Relaxed surfaces of PdAu2Cs2 (Immm)

Miller indices refer to the conventional cell with roughly a = 4.8 Å, b = 5.6 Å, c = 11.3 Å. A slab's termination, or an adsorbate's site, needn't be the most stable one. Unless it was free, the lattice is the bulk crystal's, which may come from another functional.

A (001) slab (6 Au, 6 Cs and 3 Pd atoms), relaxed in r2SCAN+rVV10:
15
Lattice="4.7971 0 0 0 5.5007 0 0 0 31.9829" pbc="T T F"
Cs 2.399 0 8.198
Au 0 1.364 10.398
Au 0 4.137 10.398
Pd 2.399 2.75 10.453
Cs 2.399 0 12.643
Cs 0 2.75 13.748
Pd 0 0 15.991
Au 2.399 1.389 15.991
Au 2.399 4.112 15.991
Cs 0 2.75 18.235
Cs 2.399 0 19.34
Pd 2.399 2.75 21.53
Au 0 1.364 21.585
Au 0 4.137 21.585
Cs 2.399 0 23.785
